Relaxed structures: amorphous SiO2/HfO2 with an oxide layer of 50% Tm and 50% W

Each slab has the added oxide between SiO2 below and HfO2 above. Learned potentials melted, quenched and relaxed it. DFT then relaxed only its middle, for up to 12 steps.

A slab (Hf24O114Si24Tm4W4), relaxed in r2SCAN:
170
Lattice="10.5 0 0 0 10.5 0 0 0 30" pbc="T T F"
O 3.003 5.303 5.304
O 2.218 7.992 5.337
O 0.328 6.162 5.537
O 0.389 10.054 5.574
Si 1.937 6.441 5.842
O 3.007 0.001 5.867
O 3.948 2.685 5.857
O 8.006 0.011 5.995
Si 4.059 4.326 6.15
O 5.602 4.932 6.084
O 9.13 8.247 6.063
Si 1.809 9.397 6.099
O 8.254 5.712 6.301
Si 9.542 6.713 6.415
Si 9.46 9.825 6.358
Si 3.913 1.186 6.576
O 5.473 0.71 6.732
Si 6.841 5.403 7.081
Si 6.946 0.243 7.238
O 2.064 6.485 7.467
O 3.537 4.511 7.63
O 1.465 8.93 7.662
O 9.767 10.467 7.848
O 6.519 6.773 7.904
O 10.076 6.903 7.941
O 3.166 1.264 8.022
O 7.048 4.171 8.136
O 6.835 9.361 8.108
O 7.665 1.368 8.189
Si 1.074 7.456 8.302
Si 9.141 1.09 8.864
Si 6.793 7.977 8.963
O 10.055 2.446 9.1
Si 3.403 4.308 9.228
O 3.744 9.61 9.406
Si 3.101 0.593 9.487
O 2.108 3.333 9.505
Si 6.533 3.809 9.655
O 4.917 3.948 9.726
O 1.229 7.526 9.879
O 3.036 5.644 10.038
O 5.572 8.028 10.013
Si 0.602 3.158 10.134
O 7.976 7.572 10.058
O 1.644 0.393 10.214
O 6.897 2.379 10.333
O 8.95 0.664 10.418
O 4.048 1.476 10.475
O 7.4 4.913 10.479
O 0.019 4.616 10.556
Si 4.381 8.857 10.706
Si 2.284 6.78 10.877
Si 7.75 6.31 11.147
Si 7.602 1.242 11.276
O 3.372 7.811 11.383
O 0.65 2.329 11.517
O 7.124 10.265 11.624
Si 1.258 0.847 11.772
O 9.213 6.432 11.892
O 4.638 9.921 11.889
Si 4.185 0.975 12.03
Si 0.007 5.398 11.989
O 1.365 6.278 12.098
Tm 8.889 9.192 12.07
O 6.602 6.59 12.235
O 0.17 10.416 12.538
O 2.659 1.008 12.583
O 7.852 2.022 12.689
O 5.21 1.892 12.854
O 10.465 4.423 13.242
O 6.535 4.166 13.383
Si 6.547 2.553 13.565
Si 6.269 5.75 13.639
O 4.647 5.851 13.959
O 3.178 8.642 14.03
O 8.56 9.295 14.052
O 2.302 4.807 14.734
O 7.125 6.477 14.74
Tm 10.138 0.161 14.929
O 1.841 0.35 14.968
O 6.638 2.072 15.081
W 0.584 4.437 15.08
O 9.977 5.924 15.235
O 0.096 2.754 15.33
W 2.463 9.272 15.452
W 3.833 6.151 15.629
Tm 7.191 8.387 15.564
O 0.573 8.767 15.585
O 5.039 7.324 16.109
O 2.352 7.196 16.17
O 8.605 0.302 16.4
O 3.893 9.735 16.527
O 4.225 4.848 16.739
Hf 0.102 7.094 16.761
O 8.785 7.991 16.824
Hf 7.214 1.721 16.985
O 0.947 4.967 16.956
O 7.667 3.535 17.549
O 0.867 0.127 17.552
O 6.614 9.43 17.594
Hf 8.671 9.586 18.188
O 5.644 1.304 18.264
Hf 4.726 9.887 18.354
O 0.208 8.356 18.464
O 8.189 1.166 18.727
O 9.872 6.014 18.659
O 2.808 8.793 18.715
O 2.854 6.094 18.842
O 3.035 0.644 18.885
O 6.578 5.688 18.922
Tm 4.571 4.737 18.97
Hf 1.201 4.773 18.955
Hf 8.353 4.577 19.095
W 1.395 10.032 19.112
O 10.237 3.401 19.316
O 2.654 3.482 19.287
O 10.021 10.272 19.664
O 8.177 8.291 19.76
O 5.011 8.368 19.773
Hf 6.524 1.706 20.226
Hf 9.635 1.69 20.284
O 5.012 3.105 20.273
Hf 6.559 7.119 20.308
Hf 3.076 7.426 20.265
Hf 10.052 7.383 20.285
Hf 3.3 1.944 20.369
O 7.971 3.148 20.437
O 1.311 0.978 20.621
O 1.087 5.913 20.719
O 1.303 8.58 20.653
O 4.832 0.551 20.776
O 4.687 6.033 20.787
O 8.347 5.959 20.809
O 8.053 0.56 20.981
O 6.469 1.84 22.449
O 9.97 1.841 22.45
O 2.972 7.087 22.436
O 6.476 7.09 22.435
O 9.979 7.087 22.433
O 2.972 1.839 22.453
O 2.976 4.557 22.636
O 6.474 4.56 22.628
O 9.974 4.559 22.634
O 2.974 9.812 22.64
O 6.473 9.813 22.644
O 9.975 9.813 22.638
Hf 1.224 0.428 22.932
Hf 4.723 0.429 22.936
Hf 8.225 0.429 22.933
Hf 1.226 5.674 22.916
Hf 4.724 5.676 22.915
Hf 8.225 5.678 22.914
Hf 2.974 3.092 24.034
Hf 6.473 3.095 24.029
Hf 9.972 3.093 24.032
Hf 2.973 8.335 24.024
Hf 6.474 8.338 24.025
Hf 9.976 8.336 24.021
O 1.22 1.794 24.406
O 4.725 1.797 24.41
O 8.222 1.799 24.405
O 1.224 4.237 24.45
O 4.725 4.241 24.45
O 8.221 4.243 24.448
O 1.224 7.038 24.392
O 4.727 7.044 24.387
O 8.227 7.045 24.387
O 1.224 9.481 24.453
O 4.721 9.484 24.459
O 8.227 9.485 24.454

A slab (Hf24O114Si24Tm4W4), relaxed in r2SCAN:
170
Lattice="10.5 0 0 0 10.5 0 0 0 30" pbc="T T F"
O 7.656 1.917 5.442
O 2.867 2.865 5.407
O 5.545 3.432 5.374
O 0.218 3.483 5.369
O 0.972 0.906 5.505
O 0.403 8.743 5.562
O 8.999 10.304 5.562
O 10.279 6.094 5.679
O 8.203 4.44 5.778
Si 1.363 2.436 5.896
Si 7.058 3.302 5.99
Si 9.795 4.607 6.129
O 2.228 7.192 6.092
Si 0.024 10.211 6.084
Si 7.805 0.562 6.307
Si 4.264 2.882 6.253
Si 0.621 7.326 6.302
O 6.435 10.212 6.303
O 4.045 9.175 6.552
O 4.459 1.349 6.782
Si 3.308 7.849 7.101
Si 5.028 10.358 7.085
O 4.31 6.599 7.391
O 1.403 2.57 7.517
O 4.238 3.925 7.51
O 6.815 3.069 7.561
O 10.083 4.404 7.741
O 0.079 10.281 7.721
O 8.265 0.832 7.852
O 2.075 5.135 7.922
O 0.199 7.421 7.887
Si 3.682 5.298 8.144
Si 1.043 3.939 8.317
O 2.537 8.238 8.489
O 8.221 6.603 8.687
O 5.268 10.115 8.664
Si 9.358 0.05 8.773
Si 6.426 3.695 8.998
O 5.943 5.28 8.967
Si 9.549 7.474 9.021
O 9.048 9.014 9.289
O 5.287 2.792 9.72
O 3.541 5.962 9.685
O 1.004 3.516 9.815
Si 7.348 5.754 9.776
O 7.762 4.126 9.858
Si 3.057 7.515 9.897
O 9.77 0.921 10.072
Si 4.984 9.888 10.229
O 10.153 6.692 10.34
O 4.214 8.499 10.455
O 4.19 0.686 10.82
Si 4.493 2.269 11.035
O 1.953 7.504 11.085
O 6.337 9.751 11.147
O 7.32 6.478 11.185
Si 1.502 3.461 11.319
O 3.068 2.976 11.394
Si 0.767 6.492 11.506
Si 9.702 1.392 11.639
O 8.206 2.105 11.781
O 1.356 4.998 11.808
O 0.429 2.449 11.993
O 5.574 2.515 12.227
O 9.74 0.254 12.745
Si 6.975 2.011 12.803
Si 6.394 9.555 12.757
O 10.483 6.814 12.892
Tm 8.306 6.855 13.007
O 4.934 8.966 13.242
O 6.694 0.517 13.421
O 7.613 8.77 13.421
O 7.516 5.092 13.865
O 2.631 7.059 13.931
O 7.532 2.581 14.239
O 4.554 3.932 14.237
W 3.875 8.108 14.537
Tm 8.915 0.044 14.654
O 1.724 4.353 14.695
O 5.46 6.971 14.808
Tm 0.648 6.227 14.912
O 2.982 9.558 15.028
O 2.876 1.684 15.085
W 3.196 3.463 15.173
W 7.853 4.084 15.31
O 9.175 7.065 15.258
O 10.384 1.484 15.504
O 9.622 4.403 15.487
O 0.09 9.426 15.504
Hf 1.521 0.3 15.973
O 6.593 5.029 16.379
O 3.88 7.556 16.42
O 8.033 2.823 16.686
W 5.659 6.591 16.659
O 3.566 4.049 16.835
Hf 9.574 8.157 16.847
O 8.238 9.968 16.763
O 1.001 7.207 16.881
Hf 10.07 2.776 16.994
O 6.868 7.719 17.056
O 1.574 1.821 17.586
O 1.998 9.693 17.575
O 0.461 4.209 18.035
Hf 2.586 7.524 18.188
O 4.847 6.248 18.285
O 9.053 6.751 18.399
O 9.413 1.724 18.595
Hf 2.435 3.655 18.588
Hf 8.188 0.081 18.672
O 9.792 9.306 18.651
O 3.883 2.089 18.813
O 4.046 9.115 18.8
Hf 2.875 0.354 18.99
O 2.375 5.64 18.969
O 7.333 8.747 19.537
O 6.413 0.614 19.554
Si 8.168 7.31 19.64
O 6.306 3.793 19.653
O 1.478 7.863 19.817
Tm 0.276 5.485 19.986
O 1.333 0.433 20.213
Hf 5.34 2.262 20.238
Hf 5.298 5.493 20.242
O 7.072 6.321 20.196
O 1.449 3.373 20.276
Hf 5.363 9.161 20.286
Hf 10.37 2.178 20.368
Hf 0.218 9.243 20.384
O 4.119 0.284 20.768
O 9.245 0.335 20.772
O 4.054 3.908 20.782
O 9.414 3.868 20.755
O 4.444 7.391 20.775
O 9.378 7.469 20.767
O 0.062 2.113 22.423
O 5.311 2.112 22.421
O 0.064 5.614 22.424
O 5.314 5.614 22.424
O 0.063 9.113 22.423
O 5.313 9.113 22.424
O 2.784 2.111 22.618
O 8.035 2.111 22.617
O 2.784 5.609 22.618
O 8.035 5.61 22.619
O 2.785 9.108 22.619
O 8.034 9.11 22.619
Hf 3.898 0.36 22.906
Hf 9.148 0.36 22.905
Hf 3.898 3.859 22.906
Hf 9.15 3.859 22.907
Hf 3.899 7.36 22.908
Hf 9.149 7.361 22.907
Hf 1.312 2.109 24.007
Hf 6.562 2.108 24.007
Hf 1.313 5.608 24.009
Hf 6.563 5.608 24.008
Hf 1.313 9.107 24.008
Hf 6.563 9.108 24.007
O 0.017 0.362 24.38
O 2.458 0.358 24.429
O 5.266 0.364 24.379
O 7.708 0.358 24.429
O 0.016 3.862 24.381
O 2.459 3.858 24.432
O 5.267 3.862 24.379
O 7.709 3.858 24.431
O 0.016 7.364 24.383
O 2.457 7.356 24.431
O 5.266 7.363 24.382
O 7.707 7.358 24.43

A slab (Hf24O114Si24Tm4W4), relaxed in r2SCAN:
170
Lattice="10.5 0 0 0 10.5 0 0 0 30" pbc="T T F"
O 1.528 5.65 5.257
O 10.086 7.745 5.356
O 7.409 8.107 5.444
O 4.692 8.739 5.397
O 2.846 0.21 5.505
O 0.362 1.265 5.532
O 2.357 2.89 5.458
O 3.949 4.829 5.882
Si 0.961 7.053 5.938
O 2.122 8.178 5.877
O 8.904 10.155 5.926
Si 1.901 1.433 6.02
Si 2.369 4.428 6.011
Si 8.849 8.543 6.077
Si 3.306 9.261 6.104
O 8.444 2.309 6.157
O 6.804 4.389 6.17
Si 5.981 8.136 6.208
Si 9.491 1.085 6.377
Si 5.364 5.053 6.651
O 5.612 6.641 6.691
Si 8.04 3.655 6.981
O 9.398 4.539 7.233
O 1.598 4.3 7.467
O 0.579 6.617 7.455
O 6.166 9.104 7.516
O 1.927 1.31 7.653
O 8.875 8.168 7.651
O 3.611 9.394 7.703
O 9.86 1.13 7.965
Si 0.256 5.11 7.971
O 5.057 4.369 8.082
O 7.438 3.297 8.458
Si 4.966 9.235 8.595
Si 0.757 1.27 8.769
Si 7.902 8.041 8.904
Si 6.028 3.643 9.156
O 7.561 6.555 9.29
O 10.396 5.093 9.501
O 5.178 2.399 9.616
O 5.011 7.955 9.567
O 5.103 10.449 9.585
O 0.896 10.459 9.704
O 0.927 2.542 9.753
O 7.718 9.114 10.002
O 6.473 4.433 10.467
Si 5.549 1.158 10.556
O 7.171 1.03 10.741
Si 7.2 5.811 10.783
Si 10.239 5.335 11.091
O 3.171 7.159 11.109
Si 4.727 7.598 11.175
O 0.546 6.692 11.342
Si 7.889 10.19 11.305
Si 0.556 10.342 11.303
Si 1.231 2.719 11.37
O 8.659 5.619 11.437
O 9.461 10.168 11.438
O 6.03 6.653 11.464
O 2.763 2.992 11.77
O 0.297 3.993 11.81
O 1.408 9.101 11.841
O 4.743 1.248 11.915
O 0.841 1.273 12.015
Si 1.807 7.515 11.972
O 4.868 8.644 12.389
O 7.112 9.775 12.61
Si 3.844 2.291 12.831
O 4.811 3.45 13.4
O 2.001 7.071 13.452
Si 6.088 8.861 13.51
O 3.098 1.435 13.937
O 6.902 7.613 14.03
O 7.117 4.883 14.123
O 9.476 9.77 14.278
O 5.372 9.595 14.789
W 5.623 4.373 14.923
O 4.373 5.663 14.864
Tm 2.613 6.818 15.344
O 1.495 9.076 15.364
Tm 2.052 0.783 15.555
Tm 7.687 6.515 15.619
O 0.429 2.26 15.678
O 1.84 4.888 15.737
W 10.204 9.043 15.655
O 5.614 2.731 15.782
O 9.68 7.331 15.853
O 3.839 8.029 16.51
O 6.339 5.101 16.562
O 2.77 2.551 16.674
W 1.049 3.606 16.671
O 6.603 8.07 16.709
W 5.219 9.162 16.663
O 3.528 0.106 16.998
O 10.05 4.556 17.023
O 9.978 10.16 17.026
O 6.101 0.281 17.187
Hf 4.591 1.942 17.27
O 4.588 3.555 18.576
O 1.382 3.653 18.57
O 4.899 9.019 18.675
O 8.355 6.336 18.775
O 1.281 8.982 18.838
O 1.294 0.986 18.86
O 8.304 3.771 18.876
Tm 6.514 4.999 18.886
O 1.332 6.159 18.915
O 4.596 6.212 18.908
O 8.265 9.062 18.913
O 8.312 1.046 19.008
O 4.73 1.031 19.122
Hf 9.899 4.999 19.116
Hf 2.943 10.181 19.173
Hf 10.01 10.193 19.197
Hf 3.018 5.019 19.296
Hf 6.661 10.295 19.265
Hf 1.265 2.288 20.422
Hf 8.269 2.462 20.412
Hf 1.26 7.605 20.389
Hf 4.838 7.584 20.402
Hf 8.254 7.606 20.383
Hf 4.778 2.455 20.529
O 6.435 3.522 20.54
O 10.133 3.526 20.549
O 3.094 8.709 20.555
O 10.04 8.743 20.645
O 2.982 3.525 20.655
O 6.485 8.793 20.654
O 9.998 6.233 20.829
O 6.528 6.275 20.801
O 2.934 0.928 20.873
O 6.536 1.021 20.907
O 10.09 0.98 20.868
O 3.007 6.211 20.916
O 1.267 2.13 22.544
O 4.768 2.129 22.546
O 8.27 2.132 22.545
O 1.27 7.379 22.543
O 4.769 7.379 22.541
O 8.268 7.381 22.543
O 1.273 4.853 22.74
O 4.771 4.852 22.741
O 8.271 4.854 22.739
O 1.275 10.104 22.741
O 4.771 10.102 22.741
O 8.271 10.104 22.74
Hf 3.023 0.718 23.031
Hf 6.521 0.718 23.03
Hf 10.023 0.717 23.028
Hf 3.022 5.967 23.028
Hf 6.521 5.968 23.027
Hf 10.022 5.968 23.026
Hf 1.271 3.381 24.129
Hf 4.771 3.382 24.13
Hf 8.271 3.382 24.128
Hf 1.272 8.631 24.128
Hf 4.771 8.63 24.128
Hf 8.27 8.632 24.128
O 3.019 2.09 24.5
O 6.521 2.089 24.5
O 10.021 2.086 24.501
O 3.023 7.339 24.497
O 6.519 7.338 24.498
O 10.02 7.336 24.498
O 3.022 4.53 24.558
O 6.522 4.53 24.555
O 10.021 4.527 24.551
O 3.022 9.78 24.559
O 6.521 9.779 24.556
O 10.022 9.776 24.551

A slab (Hf24O114Si24Tm4W4), relaxed in r2SCAN:
170
Lattice="10.5 0 0 0 10.5 0 0 0 30" pbc="T T F"
O 2.196 9.582 5.295
O 3.457 1.497 5.435
O 4.907 9.695 5.454
O 2.229 6.995 5.58
O 3.56 4.339 5.678
O 10.252 8.343 5.811
Si 3.481 10.419 5.866
Si 1.383 8.343 6.014
O 7.583 8.795 6.065
Si 2.72 5.62 6.344
Si 3.714 2.834 6.364
Si 6.082 9.27 6.53
O 10.402 2.577 6.575
O 9.355 0.16 6.651
O 1.267 4.969 6.665
Si 9.071 9.065 6.722
O 5.261 2.635 6.885
O 6.335 0.138 7.346
Si 0.986 3.529 7.339
Si 9.438 1.567 7.431
O 5.471 8.047 7.394
O 2.467 2.821 7.461
O 3.37 10.364 7.506
O 7.912 2.169 7.584
O 3.667 6.087 7.591
O 1.453 8.596 7.62
Si 6.341 1.71 7.701
O 9.073 8.654 8.31
Si 4.519 7.212 8.403
Si 2.511 9.425 8.524
O 0.241 3.894 8.712
O 10.253 1.353 8.825
O 9.43 6.233 9.051
O 3.45 8.221 9.114
O 6.215 2.077 9.319
O 5.551 6.406 9.293
O 8.204 3.958 9.561
Si 9.646 4.702 9.589
Si 9.152 7.714 9.63
O 1.809 10.363 9.619
Si 0.577 0.811 10.106
Si 6.964 3.187 10.272
O 7.819 7.924 10.54
O 10.404 7.992 10.637
O 5.811 4.237 10.692
Si 5.241 5.719 10.695
O 1.064 2.117 10.893
O 3.642 5.583 10.901
O 10.29 4.508 11.086
O 10.254 10.459 11.216
O 7.468 2.662 11.73
O 5.761 6.735 11.82
Si 0.679 3.347 11.855
Si 7.324 7.189 11.934
Si 0.113 9.02 11.873
O 8.167 5.858 12.091
O 2.147 3.893 12.245
Si 3.043 5.181 12.32
O 5.16 10.44 12.28
O 1.658 8.895 12.374
O 2.243 6.411 12.949
Tm 6.592 1.256 13.098
O 10.347 3.123 13.189
Tm 8.545 4.157 13.184
O 7.288 8.203 13.194
O 9.791 8.67 13.226
O 4.284 4.755 13.371
O 8.227 0.208 13.463
Si 2.283 7.935 13.502
Si 4.462 9.949 13.608
O 3.082 0.4 13.8
O 3.814 8.448 13.857
Si 8.38 9.184 13.901
O 7.276 2.85 14.666
O 8.82 5.666 14.822
O 5.548 10.281 14.798
O 1.595 7.783 14.947
O 3.805 2.504 15.075
W 3.977 4.476 15.163
O 0.66 1.16 15.342
O 2.236 4.549 15.281
W 2.519 1.138 15.412
O 8.161 9.1 15.519
Tm 0.575 5.949 15.699
O 4.225 6.123 15.792
O 0.045 3.719 16.275
O 5.495 3.988 16.288
Si 8.187 5.883 16.299
O 2.939 10.184 16.292
Tm 3.32 8.004 16.448
W 6.989 2.947 16.49
Hf 6.653 9.879 16.59
O 5.958 1.432 16.741
O 8.749 1.789 16.805
O 8.136 4.339 16.875
O 6.813 6.464 16.853
W 0.029 2.099 16.956
O 2.192 2.133 16.991
O 9.46 6.612 17.038
O 5.346 8.557 17.071
O 1.865 6.582 17.266
O 0.478 0.685 18.303
O 6.932 0.217 18.507
O 6.904 3.021 18.547
O 0.545 3.079 18.634
Hf 5.9 7.129 18.593
O 7.528 8.43 18.57
O 3.857 0.319 18.735
O 3.892 2.89 18.829
O 3.689 7.855 18.761
O 0.348 8.454 18.826
Hf 2.223 1.625 19.046
Hf 9.148 7.27 18.954
Hf 5.507 1.531 19.08
Hf 1.811 7 19.199
O 7.667 5.989 19.505
O 5.257 5.401 19.552
O 10.482 5.92 19.611
Hf 7.264 4.187 20.171
O 2.297 5.331 20.169
Hf 3.861 9.431 20.244
Hf 0.437 4.135 20.287
Hf 3.914 4.201 20.302
Hf 7.373 9.726 20.259
Hf 0.19 9.863 20.276
O 9.018 0.352 20.412
O 2.041 0.199 20.464
O 5.656 8.207 20.525
O 5.571 0.27 20.653
O 9.058 3.438 20.685
O 2.096 2.881 20.76
O 5.64 2.987 20.783
O 2.159 8.218 20.807
O 9.074 8.301 20.755
O 0.352 4.174 22.409
O 3.851 4.172 22.411
O 7.353 4.174 22.41
O 0.351 9.422 22.392
O 3.848 9.421 22.391
O 7.35 9.421 22.393
O 3.856 1.648 22.6
O 0.353 1.651 22.6
O 7.355 1.65 22.602
O 0.352 6.895 22.592
O 3.853 6.896 22.594
O 7.352 6.895 22.593
Hf 2.105 2.764 22.896
Hf 5.604 2.764 22.897
Hf 9.103 2.766 22.896
Hf 2.103 8.013 22.876
Hf 5.603 8.012 22.876
Hf 9.103 8.011 22.876
Hf 0.353 0.176 23.979
Hf 3.854 0.174 23.979
Hf 7.354 0.176 23.98
Hf 0.352 5.432 23.989
Hf 3.852 5.433 23.99
Hf 7.352 5.432 23.99
O 2.104 9.387 24.344
O 5.601 9.387 24.343
O 9.105 9.385 24.344
O 2.104 1.326 24.416
O 5.606 1.325 24.418
O 9.104 1.324 24.418
O 2.1 4.14 24.365
O 5.602 4.14 24.364
O 9.101 4.14 24.365
O 2.101 6.582 24.409
O 5.602 6.582 24.411
O 9.102 6.581 24.411

A slab (Hf24O114Si24Tm4W4), relaxed in r2SCAN:
170
Lattice="10.5 0 0 0 10.5 0 0 0 30" pbc="T T F"
O 2.8 1.732 5.253
O 3.78 4.45 5.346
O 2.109 9.531 5.485
O 5.702 6.305 5.601
O 2.849 6.98 5.678
Si 3.501 2.99 6.035
Si 4.111 5.93 5.996
O 8.087 7.658 6.071
Si 2.239 0.499 6.183
Si 1.842 8.138 6.327
O 0.204 7.961 6.383
O 4.866 2.257 6.525
O 8.111 5.045 6.473
Si 7.133 6.383 6.473
O 0.777 1.049 6.61
O 9.102 10.183 6.588
Si 9.228 8.556 6.84
O 8.94 2.442 6.898
Si 9.775 1.052 7.197
O 2.535 3.349 7.299
O 3.264 0.193 7.464
Si 8.142 3.76 7.499
O 4.159 5.885 7.62
O 6.579 3.515 7.776
O 2.259 8.384 7.896
Si 5.511 2.351 7.999
O 6.653 6.576 8.015
O 4.837 8.443 8.029
O 8.918 8.432 8.431
Si 3.508 9.333 8.358
Si 5.133 6.892 8.464
O 6.283 1.079 8.645
O 9.939 0.973 8.817
Si 2.794 3.078 8.869
O 8.663 4.085 9.009
O 4.367 2.756 9.068
O 1.795 1.977 9.443
O 2.409 4.446 9.709
O 3.626 9.628 9.918
Si 0.313 1.603 9.997
O 5.146 6.562 10.026
Si 8.548 8.59 9.986
Si 6.847 0.839 10.188
O 7.819 10.039 10.209
Si 8.459 3.627 10.615
O 7.556 7.428 10.556
O 9.948 2.749 10.662
O 7.028 4.7 10.661
Si 6.552 6.195 10.787
O 9.911 8.363 10.806
O 0.639 0.309 10.902
O 7.464 2.199 10.883
O 1.596 6.758 10.908
Si 2.166 5.228 11.099
O 5.577 0.494 11.198
Si 4.296 9.981 11.343
Si 0.5 7.648 11.75
O 3.588 5.252 11.867
O 3.1 0.244 12.099
O 8.924 4.358 12.105
O 1.121 4.485 12.097
O 4.748 8.672 12.191
Si 1.499 10.469 12.19
O 5.998 6.356 12.398
O 1.239 8.891 12.54
Si 10.247 4.953 12.847
O 10.266 6.605 12.763
Si 4.736 5.316 12.961
O 0.994 1.104 13.247
O 7.208 9.137 13.194
O 5.396 3.913 13.262
Tm 6.571 2.298 13.623
W 5.948 8.066 13.59
O 8.53 1.417 14.143
O 4.314 6.187 14.245
O 10.276 4.54 14.416
O 2.813 0.288 14.774
Si 1.406 1.134 14.793
O 6.874 7.079 14.909
O 5.025 8.992 14.864
O 5.25 1.378 15.109
O 0.217 0.11 15.432
O 1.369 2.493 15.598
O 6.953 3.181 15.565
W 9.075 0.843 15.714
O 2.74 7.95 15.862
W 3.38 9.568 16.041
Tm 6.938 5.299 16.243
Tm 3.459 5.911 16.183
Hf 0.104 4.046 16.299
O 7.975 10.083 16.259
O 4.802 4.106 16.534
W 5.421 2.386 16.605
O 9.434 2.203 16.8
Tm 6.6 8.454 16.806
O 8.941 4.981 16.873
O 1.572 5.243 16.963
O 5.271 6.54 17.16
O 4.792 9.691 17.189
O 2.159 10.211 17.162
O 4.066 1.713 17.679
O 7.636 6.949 17.81
O 6.562 1.773 17.917
O 6.761 9.526 18.724
O 10.492 4.196 18.788
O 6.813 4.575 18.798
Hf 8.799 5.714 18.847
O 10.482 6.84 18.817
O 3.261 6.92 18.754
O 3.445 4.42 18.892
O 0.002 9.661 18.859
Hf 5.262 0.334 19.006
Hf 1.604 0.177 19.091
Hf 1.616 5.699 19.125
Hf 5.042 5.745 19.056
O 3.447 9.889 19.275
O 1.612 2.015 19.929
O 8.602 2.062 20.129
O 5.167 2.021 20.227
Hf 6.969 3.174 20.304
O 5.297 7.263 20.312
Hf 10.313 8.338 20.335
Hf 10.269 3.07 20.402
Hf 3.426 3.168 20.398
O 8.529 7.16 20.352
Hf 3.387 8.244 20.417
Hf 7.066 8.541 20.429
O 1.649 7.193 20.636
O 1.689 4.443 20.842
O 5.121 4.495 20.847
O 8.69 4.506 20.774
O 8.691 9.645 20.924
O 1.608 9.707 20.878
O 5.333 9.82 20.869
O 3.427 3.322 22.49
O 6.927 3.321 22.492
O 10.426 3.323 22.494
O 3.427 8.57 22.491
O 6.926 8.571 22.492
O 10.425 8.572 22.49
O 3.427 0.598 22.687
O 6.927 0.599 22.688
O 10.427 0.599 22.688
O 3.427 5.849 22.689
O 6.928 5.848 22.688
O 10.428 5.85 22.684
Hf 1.676 4.736 22.976
Hf 5.177 4.736 22.976
Hf 8.677 4.736 22.976
Hf 1.676 9.986 22.973
Hf 5.177 9.986 22.975
Hf 8.676 9.987 22.975
Hf 3.427 2.072 24.074
Hf 6.927 2.073 24.076
Hf 10.427 2.072 24.076
Hf 3.427 7.322 24.075
Hf 6.928 7.321 24.075
Hf 10.427 7.321 24.074
O 1.68 3.366 24.448
O 5.173 3.367 24.449
O 1.675 8.617 24.446
O 5.176 8.616 24.448
O 8.675 8.616 24.448
O 1.676 0.925 24.498
O 5.177 0.926 24.5
O 8.677 0.927 24.5
O 8.674 3.368 24.45
O 1.676 6.176 24.5
O 5.178 6.176 24.5
O 8.679 6.175 24.5
